Relaxed crystal structures

CoNi3Be5 (I4mm), relaxed in r2SCAN:
{"group": "I4mm", "cell": {"a": 2.586, "c": 22.952}, "sites": [["Be", "2a", 0, 0, 0], ["Be", "2a", 0, 0, 0.1149], ["Be", "2a", 0, 0, 0.8859], ["Be", "2a", 0, 0, 0.2199], ["Be", "2a", 0, 0, 0.773], ["Ni", "2a", 0, 0, 0.5558], ["Ni", "2a", 0, 0, 0.443], ["Co", "2a", 0, 0, 0.6687], ["Ni", "2a", 0, 0, 0.3296]]}

CoNi3Be5 (P-31m), relaxed in r2SCAN:
{"group": "P-31m", "cell": {"a": 6.313, "c": 4.46}, "sites": [["Be", "1a", 0, 0, 0], ["Co", "2c", "1/3", "2/3", 0], ["Ni", "6k", 0.3254, 0, 0.33], ["Be", "1b", 0, 0, 0.5], ["Be", "2d", "1/3", "2/3", 0.5], ["Be", "6k", 0.341, 0, 0.8332]]}

CoNi3Be5 (Cmmm), relaxed in r2SCAN:
{"group": "Cmmm", "cell": {"a": 3.65, "b": 23.022, "c": 3.648}, "sites": [["Be", "2b", 0.5, 0, 0], ["Be", "2d", 0, 0, 0.5], ["Ni", "4i", 0, 0.0563, 0], ["Ni", "4j", 0, 0.4436, 0.5], ["Be", "4i", 0, 0.3858, 0], ["Be", "4j", 0, 0.1142, 0.5], ["Co", "4i", 0, 0.1695, 0], ["Ni", "4j", 0, 0.3306, 0.5], ["Be", "4i", 0, 0.2759, 0], ["Be", "4j", 0, 0.2226, 0.5]]}

CoNi3Be5 (P3m1), relaxed in r2SCAN:
{"group": "P3m1", "cell": {"a": 3.616, "c": 6.822}, "sites": [["Be", "1a", 0, 0, 0.0444], ["Co", "1b", "1/3", "2/3", 0.1619], ["Be", "1c", "2/3", "1/3", 0.2693], ["Ni", "1a", 0, 0, 0.3812], ["Be", "1b", "1/3", "2/3", 0.4883], ["Ni", "1c", "2/3", "1/3", 0.6], ["Be", "1a", 0, 0, 0.7104], ["Ni", "1b", "1/3", "2/3", 0.8151], ["Be", "1c", "2/3", "1/3", 0.9458]]}

MgNi3B2 (Cccm), relaxed in r2SCAN:
{"group": "Cccm", "cell": {"a": 4.784, "b": 8.277, "c": 5.988}, "sites": [["Mg", "4c", 0, 0, 0], ["Ni", "4b", 0, 0.5, 0.25], ["Ni", "8k", 0.25, 0.25, 0.2957], ["B", "8l", 0.0736, 0.3133, 0]]}
